Relaxed structures: I-42d CuInS2(101) on Fd-3m Si(111)

3 cells of CuInS2(101) on 8 of Si(111), with [11-1] along [1-21]; the film is strained by +1.9% and −1.9% in the plane and −0.1% along its normal. The learned potential PET-MAD placed the film on the substrate, for up to three pairs of terminations. DFT then relaxed up to 6 Å on each side of the interface, with the rest of the substrate held and the rest of the film rigid, and the same atoms of each slab alone.

The interface (30 Cu, 8 H, 30 In, 60 S and 128 Si atoms), relaxed in r2SCAN+rVV10:
256
Lattice="0 6.6516 0 -15.3612 0 0 0 0 64" pbc="T T F"
H -15.35 0.006 7.087
H -11.509 0.006 7.087
H -7.669 0.006 7.087
H -3.829 0.006 7.087
H -13.43 3.332 7.087
H -9.589 3.332 7.087
H -5.749 3.332 7.087
H -1.909 3.332 7.087
Si -15.352 0.004 8.581
Si -11.512 0.004 8.581
Si -7.672 0.004 8.581
Si -3.832 0.004 8.581
Si -13.432 3.33 8.581
Si -9.592 3.33 8.581
Si -5.752 3.33 8.581
Si -1.911 3.33 8.581
Si -13.433 1.111 9.337
Si -9.593 1.111 9.337
Si -5.753 1.111 9.337
Si -1.913 1.111 9.337
Si -15.354 4.437 9.337
Si -11.513 4.437 9.337
Si -7.673 4.437 9.337
Si -3.833 4.437 9.337
Si -13.432 1.112 11.686
Si -9.591 1.112 11.686
Si -5.751 1.112 11.686
Si -1.911 1.112 11.686
Si -15.352 4.438 11.686
Si -11.512 4.438 11.686
Si -7.671 4.438 11.686
Si -3.831 4.438 11.686
Si -15.352 2.22 12.466
Si -11.511 2.22 12.466
Si -7.671 2.22 12.466
Si -3.831 2.22 12.466
Si -13.431 5.546 12.466
Si -9.591 5.546 12.466
Si -5.751 5.546 12.466
Si -1.911 5.546 12.466
Si -11.521 2.217 14.812
Si -7.681 2.217 14.812
Si -3.84 2.217 14.812
Si 0 2.217 14.812
Si -13.441 5.543 14.812
Si -9.601 5.543 14.812
Si -5.76 5.543 14.812
Si -1.92 5.543 14.812
Si -11.521 0 15.596
Si -7.681 0 15.596
Si -3.84 0 15.596
Si 0 0 15.596
Si -13.441 3.326 15.596
Si -9.601 3.326 15.596
Si -5.76 3.326 15.596
Si -1.92 3.326 15.596
Si -11.521 0 17.948
Si -7.681 0 17.948
Si -3.84 0 17.948
Si 0 0 17.948
Si -13.441 3.326 17.948
Si -9.601 3.326 17.948
Si -5.76 3.326 17.948
Si -1.92 3.326 17.948
Si -13.441 1.109 18.732
Si -9.601 1.109 18.732
Si -5.76 1.109 18.732
Si -1.92 1.109 18.732
Si -11.521 4.434 18.732
Si -7.681 4.434 18.732
Si -3.84 4.434 18.732
Si 0 4.434 18.732
Si -13.441 1.109 21.084
Si -9.601 1.109 21.084
Si -5.76 1.109 21.084
Si -1.92 1.109 21.084
Si -11.521 4.434 21.084
Si -7.681 4.434 21.084
Si -3.84 4.434 21.084
Si 0 4.434 21.084
Si -11.521 2.217 21.867
Si -7.681 2.217 21.867
Si -3.84 2.217 21.867
Si 0 2.217 21.867
Si -13.441 5.543 21.867
Si -9.601 5.543 21.867
Si -5.76 5.543 21.867
Si -1.92 5.543 21.867
Si -11.521 2.217 24.219
Si -7.681 2.217 24.219
Si -3.84 2.217 24.219
Si 0 2.217 24.219
Si -13.441 5.543 24.219
Si -9.601 5.543 24.219
Si -5.76 5.543 24.219
Si -1.92 5.543 24.219
Si -11.521 0 25.003
Si -7.681 0 25.003
Si -3.84 0 25.003
Si 0 0 25.003
Si -13.441 3.326 25.003
Si -9.601 3.326 25.003
Si -5.76 3.326 25.003
Si -1.92 3.326 25.003
Si -7.682 0.014 27.332
Si -5.757 3.347 27.341
Si -1.951 3.309 27.337
Si -13.423 3.313 27.374
Si -9.617 3.346 27.351
Si -11.52 6.626 27.394
Si -3.849 6.643 27.364
Si -0.022 6.64 27.357
Si -13.463 1.082 28.14
Si -9.595 1.136 28.119
Si -5.77 1.13 28.099
Si -0.021 4.395 28.071
Si -7.69 4.453 28.091
Si -1.929 1.111 28.161
Si -3.836 4.43 28.176
Si -11.519 4.409 28.259
Si -5.753 1.003 30.419
Si -0.022 4.387 30.403
Si -7.549 4.506 30.408
Si -13.479 1.039 30.5
Si -9.544 1.115 30.469
Si -1.959 1.094 30.539
Si -3.957 4.454 30.534
Si -11.474 4.389 30.689
Si -3.905 2.205 31.246
Si -7.594 2.296 31.159
Si -1.956 5.496 31.208
Si -9.463 5.561 31.238
Si -11.53 2.067 31.291
Si -0.004 2.186 31.291
Si -13.492 5.464 31.281
Si -5.778 5.566 31.49
S -7.173 2.683 33.281
S -11.496 1.311 33.35
S -1.614 5.756 33.371
S -15.313 2.397 33.55
In -14.536 4.846 33.57
In -4.727 1.857 33.676
In -9.548 6.237 33.736
S -10.762 4.252 34.59
S -5.515 6.386 34.679
In -13.458 1.197 34.905
In -3.402 5.321 35.121
In -8.752 3.023 35.207
S -3.917 3.016 35.788
S -8.972 0.69 35.925
S -14.017 5.573 35.867
Cu -12.089 4.429 36.4
Cu -6.937 6.415 36.426
Cu -2.206 2.016 36.756
S -12.47 2.223 36.949
S -7.362 4.211 36.936
S -2.17 6.462 36.981
Cu -10.592 1.013 37.525
Cu -5.416 3.144 37.541
Cu -0.223 5.399 37.525
S -0.817 3.228 38.011
S -5.949 0.976 38.087
S -11.061 5.486 38.116
In -14.13 2.04 38.8
In -9.009 4.257 38.8
In -3.889 6.474 38.8
S -9.649 1.95 39.425
S -4.529 4.167 39.425
S -14.77 6.384 39.425
In -7.458 0.934 40.031
In -2.337 3.152 40.031
In -12.578 5.369 40.031
S -2.83 0.85 40.799
S -13.07 3.067 40.799
S -7.95 5.284 40.799
Cu -11.048 2.053 41.252
Cu -5.928 4.27 41.252
Cu -0.807 6.487 41.252
S -6.313 2.102 41.894
S -1.192 4.319 41.894
S -11.433 6.537 41.894
Cu -4.403 0.963 42.481
Cu -14.644 3.18 42.481
Cu -9.523 5.397 42.481
S -15.192 1.007 42.969
S -10.071 3.224 42.969
S -4.951 5.441 42.969
In -8.001 2.075 43.72
In -2.881 4.292 43.72
In -13.122 6.509 43.72
S -3.521 1.984 44.345
S -13.761 4.201 44.345
S -8.641 6.418 44.345
In -1.329 0.969 44.95
In -11.57 3.186 44.95
In -6.45 5.403 44.95
S -12.062 0.885 45.719
S -6.942 3.102 45.719
S -1.821 5.319 45.719
Cu -4.92 2.087 46.171
Cu -15.161 4.304 46.171
Cu -10.04 6.522 46.171
S -0.184 2.137 46.813
S -10.425 4.354 46.813
S -5.305 6.571 46.813
Cu -13.636 0.997 47.401
Cu -8.515 3.214 47.401
Cu -3.395 5.432 47.401
S -9.063 1.041 47.889
S -3.943 3.258 47.889
S -14.184 5.476 47.889
In -1.873 2.109 48.639
In -12.114 4.326 48.639
In -6.993 6.543 48.639
S -12.753 2.019 49.264
S -7.633 4.236 49.264
S -2.513 6.453 49.264
In -10.562 1.004 49.87
In -5.442 3.221 49.87
In -0.321 5.438 49.87
S -5.934 0.919 50.638
S -0.813 3.136 50.638
S -11.054 5.354 50.638
Cu -14.152 2.122 51.091
Cu -9.032 4.339 51.091
Cu -3.912 6.556 51.091
S -9.417 2.171 51.733
S -4.296 4.389 51.733
S -14.537 6.606 51.733
Cu -7.513 1.027 52.319
Cu -2.392 3.245 52.319
Cu -12.633 5.462 52.319
S -2.953 1.074 52.81
S -13.193 3.291 52.81
S -8.073 5.508 52.81
In -11.121 2.167 53.543
In -6 4.384 53.543
In -0.88 6.601 53.543
S -6.549 2.042 54.147
S -1.429 4.259 54.147
S -11.67 6.476 54.147
In -4.342 1.088 54.915
In -14.583 3.305 54.915
In -9.462 5.522 54.915
S -14.996 0.882 55.495
S -9.875 3.099 55.495
S -4.755 5.316 55.495
Cu -8.086 1.574 55.674
Cu -2.965 3.792 55.674
Cu -13.206 6.009 55.674
Cu -1.545 1.418 56.315
Cu -11.786 3.636 56.315
Cu -6.665 5.853 56.315
S -3.46 2.075 56.967
S -13.701 4.293 56.967
S -8.58 6.51 56.967

The strained slab of I-42d CuInS2(101) alone (30 Cu, 30 In and 60 S atoms), relaxed in r2SCAN+rVV10:
120
Lattice="0 6.6516 0 -15.3612 0 0 0 0 38.4" pbc="T T F"
S -12.117 1.017 7.302
S -6.996 3.234 7.302
S -1.875 5.451 7.302
S -0.495 1.906 8.504
S -10.736 4.124 8.503
S -5.615 6.341 8.504
In -5.378 2.082 8.593
In -0.258 4.299 8.594
In -10.498 6.517 8.593
In -13.673 1.03 9.164
In -8.553 3.247 9.163
In -3.433 5.464 9.163
S -8.882 0.911 10.072
S -3.762 3.127 10.072
S -14.002 5.345 10.072
Cu -1.726 2.045 10.422
Cu -11.966 4.262 10.423
Cu -6.846 6.48 10.422
S -12.478 2.101 11.1
S -7.358 4.318 11.099
S -2.237 6.535 11.099
Cu -10.57 0.956 11.651
Cu -5.45 3.173 11.651
Cu -0.329 5.39 11.651
S -5.96 0.989 12.194
S -0.839 3.206 12.194
S -11.08 5.423 12.194
In -14.14 2.044 12.932
In -9.02 4.261 12.932
In -3.899 6.478 12.932
S -9.659 1.954 13.557
S -4.539 4.171 13.557
S -14.78 6.388 13.557
In -7.468 0.939 14.162
In -2.348 3.156 14.162
In -12.588 5.373 14.162
S -2.84 0.854 14.931
S -13.081 3.071 14.931
S -7.96 5.288 14.931
Cu -11.058 2.057 15.383
Cu -5.938 4.274 15.383
Cu -0.818 6.491 15.383
S -6.323 2.106 16.025
S -1.202 4.324 16.025
S -11.443 6.541 16.025
Cu -4.413 0.967 16.613
Cu -14.654 3.184 16.613
Cu -9.533 5.401 16.613
S -15.202 1.011 17.101
S -10.081 3.228 17.101
S -4.961 5.445 17.101
In -8.011 2.079 17.851
In -2.891 4.296 17.851
In -13.132 6.513 17.851
S -3.531 1.988 18.477
S -13.772 4.205 18.477
S -8.651 6.422 18.477
In -1.339 0.973 19.082
In -11.58 3.19 19.082
In -6.46 5.407 19.082
S -12.072 0.888 19.85
S -6.952 3.106 19.85
S -1.832 5.323 19.85
Cu -4.93 2.091 20.303
Cu -15.171 4.308 20.303
Cu -10.05 6.526 20.303
S -0.194 2.141 20.945
S -10.435 4.358 20.945
S -5.315 6.575 20.945
Cu -13.646 1.001 21.532
Cu -8.525 3.218 21.532
Cu -3.405 5.436 21.532
S -9.073 1.045 22.02
S -3.953 3.262 22.02
S -14.194 5.48 22.02
In -1.883 2.113 22.771
In -12.124 4.33 22.771
In -7.003 6.547 22.771
S -12.763 2.022 23.396
S -7.643 4.24 23.396
S -2.523 6.457 23.396
In -10.572 1.008 24.002
In -5.452 3.225 24.002
In -0.331 5.442 24.002
S -5.944 0.923 24.77
S -0.824 3.14 24.77
S -11.064 5.358 24.77
Cu -14.162 2.126 25.222
Cu -9.042 4.343 25.222
Cu -3.922 6.56 25.222
S -9.427 2.175 25.864
S -4.307 4.393 25.864
S -14.547 6.61 25.864
Cu -7.523 1.031 26.45
Cu -2.402 3.249 26.45
Cu -12.643 5.466 26.45
S -2.963 1.078 26.942
S -13.203 3.295 26.942
S -8.083 5.512 26.942
In -11.131 2.171 27.674
In -6.01 4.388 27.674
In -0.89 6.605 27.674
S -6.559 2.046 28.278
S -1.439 4.263 28.278
S -11.68 6.48 28.278
In -4.352 1.092 29.046
In -14.593 3.309 29.046
In -9.472 5.527 29.046
S -15.006 0.886 29.627
S -9.886 3.103 29.627
S -4.765 5.32 29.627
Cu -8.096 1.578 29.806
Cu -2.975 3.796 29.806
Cu -13.216 6.013 29.806
Cu -1.555 1.422 30.447
Cu -11.796 3.64 30.447
Cu -6.675 5.857 30.447
S -3.47 2.079 31.098
S -13.711 4.296 31.098
S -8.591 6.514 31.098

The interface (30 Cu, 8 H, 30 In, 60 S and 128 Si atoms), relaxed in r2SCAN+rVV10:
256
Lattice="0 6.6516 0 -15.3612 0 0 0 0 64" pbc="T T F"
H -15.35 0.006 7.246
H -11.509 0.006 7.246
H -7.669 0.006 7.246
H -3.829 0.006 7.246
H -13.43 3.332 7.246
H -9.589 3.332 7.246
H -5.749 3.332 7.246
H -1.909 3.332 7.246
Si -15.352 0.004 8.74
Si -11.512 0.004 8.74
Si -7.672 0.004 8.74
Si -3.832 0.004 8.74
Si -13.432 3.33 8.74
Si -9.592 3.33 8.74
Si -5.752 3.33 8.74
Si -1.911 3.33 8.74
Si -13.433 1.111 9.496
Si -9.593 1.111 9.496
Si -5.753 1.111 9.496
Si -1.913 1.111 9.496
Si -15.354 4.437 9.496
Si -11.513 4.437 9.496
Si -7.673 4.437 9.496
Si -3.833 4.437 9.496
Si -13.432 1.112 11.845
Si -9.591 1.112 11.845
Si -5.751 1.112 11.845
Si -1.911 1.112 11.845
Si -15.352 4.438 11.845
Si -11.512 4.438 11.845
Si -7.671 4.438 11.845
Si -3.831 4.438 11.845
Si -15.352 2.22 12.624
Si -11.511 2.22 12.624
Si -7.671 2.22 12.624
Si -3.831 2.22 12.624
Si -13.431 5.546 12.624
Si -9.591 5.546 12.624
Si -5.751 5.546 12.624
Si -1.911 5.546 12.624
Si -11.521 2.217 14.971
Si -7.681 2.217 14.971
Si -3.84 2.217 14.971
Si 0 2.217 14.971
Si -13.441 5.543 14.971
Si -9.601 5.543 14.971
Si -5.76 5.543 14.971
Si -1.92 5.543 14.971
Si -11.521 0 15.755
Si -7.681 0 15.755
Si -3.84 0 15.755
Si 0 0 15.755
Si -13.441 3.326 15.755
Si -9.601 3.326 15.755
Si -5.76 3.326 15.755
Si -1.92 3.326 15.755
Si -11.521 0 18.107
Si -7.681 0 18.107
Si -3.84 0 18.107
Si 0 0 18.107
Si -13.441 3.326 18.107
Si -9.601 3.326 18.107
Si -5.76 3.326 18.107
Si -1.92 3.326 18.107
Si -13.441 1.109 18.891
Si -9.601 1.109 18.891
Si -5.76 1.109 18.891
Si -1.92 1.109 18.891
Si -11.521 4.434 18.891
Si -7.681 4.434 18.891
Si -3.84 4.434 18.891
Si 0 4.434 18.891
Si -13.441 1.109 21.242
Si -9.601 1.109 21.242
Si -5.76 1.109 21.242
Si -1.92 1.109 21.242
Si -11.521 4.434 21.242
Si -7.681 4.434 21.242
Si -3.84 4.434 21.242
Si 0 4.434 21.242
Si -11.521 2.217 22.026
Si -7.681 2.217 22.026
Si -3.84 2.217 22.026
Si 0 2.217 22.026
Si -13.441 5.543 22.026
Si -9.601 5.543 22.026
Si -5.76 5.543 22.026
Si -1.92 5.543 22.026
Si -11.521 2.217 24.378
Si -7.681 2.217 24.378
Si -3.84 2.217 24.378
Si 0 2.217 24.378
Si -13.441 5.543 24.378
Si -9.601 5.543 24.378
Si -5.76 5.543 24.378
Si -1.92 5.543 24.378
Si -11.521 0 25.162
Si -7.681 0 25.162
Si -3.84 0 25.162
Si 0 0 25.162
Si -13.441 3.326 25.162
Si -9.601 3.326 25.162
Si -5.76 3.326 25.162
Si -1.92 3.326 25.162
Si -11.537 0.011 27.493
Si -3.883 0.009 27.512
Si 0 0.025 27.5
Si -13.474 3.312 27.507
Si -9.602 3.311 27.501
Si -1.932 3.372 27.503
Si -5.753 3.306 27.56
Si -7.656 6.621 27.555
Si -9.6 1.084 28.24
Si -1.951 1.139 28.177
Si -11.544 4.437 28.189
Si -13.447 1.104 28.335
Si -7.697 4.383 28.347
Si -3.839 4.466 28.343
Si -0.005 4.47 28.284
Si -5.757 1.101 28.434
Si -1.914 1.181 30.488
Si -11.604 4.375 30.518
Si -9.571 1.02 30.572
Si -15.297 4.473 30.632
Si -13.437 1.009 30.712
Si -7.735 4.258 30.726
Si -3.782 4.449 30.727
Si -5.677 1.134 30.861
Si -15.35 2.239 31.223
Si -9.67 5.451 31.249
Si -11.5 2.164 31.276
Si -5.823 5.427 31.418
Si -1.839 5.673 31.374
Si -3.648 2.293 31.626
Si -13.411 5.488 31.612
Si -7.768 2.043 31.665
Cu -11.413 4.932 32.936
Cu -1.482 2.049 33.04
Cu -6.578 0.584 33.127
S -11.146 2.529 33.421
S -1.221 6.324 33.408
S -5.889 4.908 33.562
Cu -8.89 1.532 33.684
Cu -3.702 3.107 33.803
Cu -14.085 5.319 33.801
S -15.209 3.27 34.332
S -9.956 5.947 34.394
S -4.984 1.358 34.578
In -13.074 2.173 35.014
In -7.939 4.56 34.969
In -2.986 6.64 35.144
S -13.712 6.529 35.728
S -8.613 2.325 35.841
S -3.441 4.295 35.786
In -1.239 3.327 36.394
In -11.488 5.575 36.359
In -6.523 1.162 36.486
S -1.792 1.01 37.105
S -12.072 3.261 37.066
S -6.934 5.47 37.111
Cu -15.113 0.039 37.567
Cu -10.075 2.281 37.622
Cu -4.906 4.482 37.577
S -10.361 0.082 38.241
S -5.241 2.3 38.241
S -0.12 4.517 38.241
Cu -3.331 1.16 38.829
Cu -13.572 3.377 38.829
Cu -8.451 5.594 38.829
S -14.12 1.204 39.317
S -8.999 3.421 39.317
S -3.879 5.638 39.317
In -12.05 0.055 40.068
In -6.929 2.272 40.068
In -1.809 4.489 40.068
S -2.449 2.181 40.693
S -12.69 4.399 40.693
S -7.569 6.616 40.693
In -0.257 1.166 41.298
In -10.498 3.384 41.298
In -5.378 5.601 41.298
S -10.99 1.082 42.066
S -5.87 3.299 42.066
S -0.75 5.516 42.066
Cu -8.968 0.067 42.519
Cu -3.848 2.284 42.519
Cu -14.088 4.502 42.519
S -4.233 0.117 43.161
S -14.473 2.334 43.161
S -9.353 4.551 43.161
Cu -12.563 1.194 43.748
Cu -7.443 3.412 43.748
Cu -2.323 5.629 43.748
S -7.991 1.238 44.236
S -2.871 3.456 44.236
S -13.112 5.673 44.236
In -5.921 0.089 44.987
In -0.801 2.306 44.987
In -11.042 4.524 44.987
S -11.681 2.216 45.612
S -6.561 4.433 45.612
S -1.441 6.65 45.612
In -9.49 1.201 46.218
In -4.37 3.418 46.218
In -14.611 5.635 46.218
S -4.862 1.116 46.986
S -15.103 3.334 46.986
S -9.982 5.551 46.986
Cu -2.84 0.102 47.439
Cu -13.08 2.319 47.439
Cu -7.96 4.536 47.439
S -13.465 0.151 48.081
S -8.345 2.369 48.081
S -3.224 4.586 48.081
Cu -6.435 1.229 48.668
Cu -1.315 3.446 48.668
Cu -11.555 5.663 48.668
S -1.863 1.273 49.156
S -12.104 3.49 49.156
S -6.983 5.707 49.156
In -15.154 0.124 49.907
In -10.033 2.341 49.907
In -4.913 4.558 49.907
S -10.673 0.033 50.532
S -5.553 2.25 50.532
S -0.432 4.468 50.532
In -3.362 1.235 51.137
In -13.602 3.453 51.137
In -8.482 5.67 51.137
S -14.07 1.145 51.89
S -8.949 3.362 51.89
S -3.829 5.579 51.89
Cu -12.069 0.1 52.392
Cu -6.949 2.317 52.392
Cu -1.829 4.534 52.392
S -7.327 0.141 53.008
S -2.206 2.358 53.008
S -12.447 4.575 53.008
Cu -0.226 1.325 53.615
Cu -10.467 3.542 53.615
Cu -5.346 5.759 53.615
S -10.962 1.311 54.012
S -5.842 3.528 54.012
S -0.721 5.745 54.012
In -8.976 0.025 54.913
In -3.855 2.242 54.913
In -14.096 4.459 54.913
In -12.825 0.902 55.516
In -7.704 3.119 55.516
In -2.584 5.336 55.516
S -4.59 0.014 55.573
S -14.831 2.231 55.573
S -9.71 4.448 55.573
S -7.884 1.124 56.785
S -2.764 3.341 56.785
S -13.004 5.558 56.785

The strained slab of I-42d CuInS2(101) alone (30 Cu, 30 In and 60 S atoms), relaxed in r2SCAN+rVV10:
120
Lattice="0 6.6516 0 -15.3612 0 0 0 0 38.4" pbc="T T F"
S -11.639 2.142 7.3
S -6.519 4.36 7.3
S -1.399 6.576 7.3
Cu -0.577 1.78 7.913
Cu -10.818 3.997 7.912
Cu -5.697 6.215 7.912
Cu -9.982 1.469 8.588
Cu -4.862 3.686 8.588
Cu -15.103 5.903 8.588
S -4.845 1.337 8.752
S -15.085 3.554 8.752
S -9.965 5.771 8.752
In -2.739 0.073 9.345
In -12.98 2.29 9.345
In -7.86 4.507 9.345
S -13.697 0.014 10.114
S -8.577 2.231 10.113
S -3.456 4.448 10.113
In -6.412 1.124 10.7
In -1.291 3.341 10.7
In -11.532 5.558 10.7
S -1.798 1.048 11.456
S -12.039 3.265 11.456
S -6.918 5.482 11.456
Cu -15.14 0.048 11.91
Cu -10.019 2.265 11.91
Cu -4.899 4.483 11.91
S -10.381 0.086 12.552
S -5.261 2.303 12.552
S -0.141 4.52 12.552
Cu -3.351 1.163 13.139
Cu -13.592 3.38 13.139
Cu -8.471 5.598 13.139
S -14.14 1.207 13.627
S -9.019 3.424 13.627
S -3.899 5.641 13.627
In -12.07 0.058 14.378
In -6.949 2.275 14.378
In -1.829 4.492 14.378
S -2.469 2.184 15.003
S -12.71 4.402 15.003
S -7.589 6.619 15.003
In -0.278 1.169 15.609
In -10.518 3.387 15.609
In -5.398 5.604 15.609
S -11.01 1.085 16.377
S -5.89 3.302 16.377
S -0.77 5.519 16.377
Cu -8.988 0.071 16.829
Cu -3.868 2.288 16.829
Cu -14.109 4.505 16.829
S -4.253 0.12 17.471
S -14.494 2.337 17.471
S -9.373 4.555 17.471
Cu -12.584 1.198 18.059
Cu -7.463 3.415 18.059
Cu -2.343 5.632 18.059
S -8.011 1.242 18.547
S -2.891 3.459 18.547
S -13.132 5.676 18.547
In -5.941 0.092 19.298
In -0.821 2.309 19.298
In -11.062 4.527 19.298
S -1.461 0.002 19.923
S -11.701 2.219 19.923
S -6.581 4.436 19.923
In -9.51 1.204 20.528
In -4.39 3.421 20.528
In -14.631 5.638 20.528
S -4.882 1.12 21.297
S -15.123 3.337 21.297
S -10.002 5.554 21.297
Cu -2.86 0.105 21.749
Cu -13.101 2.322 21.749
Cu -7.98 4.539 21.749
S -13.485 0.155 22.391
S -8.365 2.372 22.391
S -3.245 4.589 22.391
Cu -6.455 1.232 22.978
Cu -1.335 3.449 22.978
Cu -11.575 5.667 22.978
S -1.883 1.276 23.466
S -12.124 3.493 23.466
S -7.003 5.71 23.466
In -15.174 0.127 24.217
In -10.053 2.344 24.217
In -4.933 4.561 24.217
S -10.693 0.036 24.842
S -5.573 2.253 24.842
S -0.453 4.471 24.842
In -3.382 1.239 25.448
In -13.623 3.456 25.448
In -8.502 5.673 25.448
S -14.09 1.148 26.201
S -8.969 3.365 26.201
S -3.849 5.582 26.201
Cu -12.089 0.103 26.702
Cu -6.969 2.32 26.702
Cu -1.849 4.537 26.702
S -7.347 0.144 27.319
S -2.226 2.361 27.319
S -12.467 4.578 27.319
Cu -0.246 1.328 27.926
Cu -10.487 3.545 27.926
Cu -5.367 5.762 27.926
S -10.982 1.314 28.322
S -5.862 3.531 28.322
S -0.742 5.749 28.322
In -8.996 0.028 29.223
In -3.876 2.245 29.223
In -14.116 4.462 29.223
In -12.845 0.905 29.826
In -7.724 3.122 29.826
In -2.604 5.339 29.826
S -4.61 0.017 29.884
S -14.851 2.234 29.884
S -9.73 4.451 29.884
S -7.904 1.127 31.095
S -2.784 3.344 31.095
S -13.024 5.562 31.095
